Relaxed crystal structures

LiCo2FeO4 (I-42m), relaxed in r2SCAN+U:
{"group": "I-42m", "cell": {"a": 4.512, "c": 8.977}, "sites": [["Fe", "2a", 0, 0, 0], ["Li", "2b", 0, 0, 0.5], ["Co", "4d", 0, 0.5, 0.25], ["O", "8i", 0.2413, 0.2413, 0.1215]]}

KSrCo2O4 (I-4), relaxed in r2SCAN+U:
{"group": "I-4", "cell": {"a": 5.668, "c": 7.305}, "sites": [["Co", "2a", 0, 0, 0], ["Co", "2c", 0, 0.5, 0.25], ["K", "2b", 0, 0, 0.5], ["Sr", "2d", 0, 0.5, 0.75], ["O", "8g", 0.1585, 0.2254, 0.1403]]}

LiCo2FeO4 (I-42m), relaxed in r2SCAN:
{"group": "I-42m", "cell": {"a": 4.469, "c": 8.898}, "sites": [["Fe", "2a", 0, 0, 0], ["Li", "2b", 0, 0, 0.5], ["Co", "4d", 0, 0.5, 0.25], ["O", "8i", 0.2418, 0.2418, 0.1226]]}

RbSrCo2O4 (I-4), relaxed in r2SCAN+U:
{"group": "I-4", "cell": {"a": 5.801, "c": 7.066}, "sites": [["Co", "2a", 0, 0, 0], ["Co", "2c", 0, 0.5, 0.25], ["Rb", "2b", 0, 0, 0.5], ["Sr", "2d", 0, 0.5, 0.75], ["O", "8g", 0.1547, 0.2325, 0.1314]]}
